Relaxed crystal structures

Ca3Fe3N5 (P-1), relaxed in r2SCAN:
{"group": "P-1", "cell": {"a": 5.646, "b": 6.918, "c": 8.357, "alpha": 107.87, "beta": 106.68, "gamma": 94.92}, "sites": [["Ca", "2i", 0.1557, 0.1639, 0.1986], ["Ca", "2i", 0.172, 0.3719, 0.8872], ["Ca", "2i", 0.3049, 0.9172, 0.6028], ["Fe", "2i", 0.1973, 0.4478, 0.5696], ["Fe", "2i", 0.3873, 0.6289, 0.291], ["Fe", "2i", 0.4073, 0.825, 0.975], ["N", "2i", 0.1099, 0.5681, 0.3792], ["N", "2i", 0.2451, 0.7331, 0.1099], ["N", "2i", 0.2525, 0.0269, 0.8898], ["N", "2i", 0.3269, 0.1994, 0.5067], ["N", "2i", 0.4748, 0.6037, 0.7937]]}
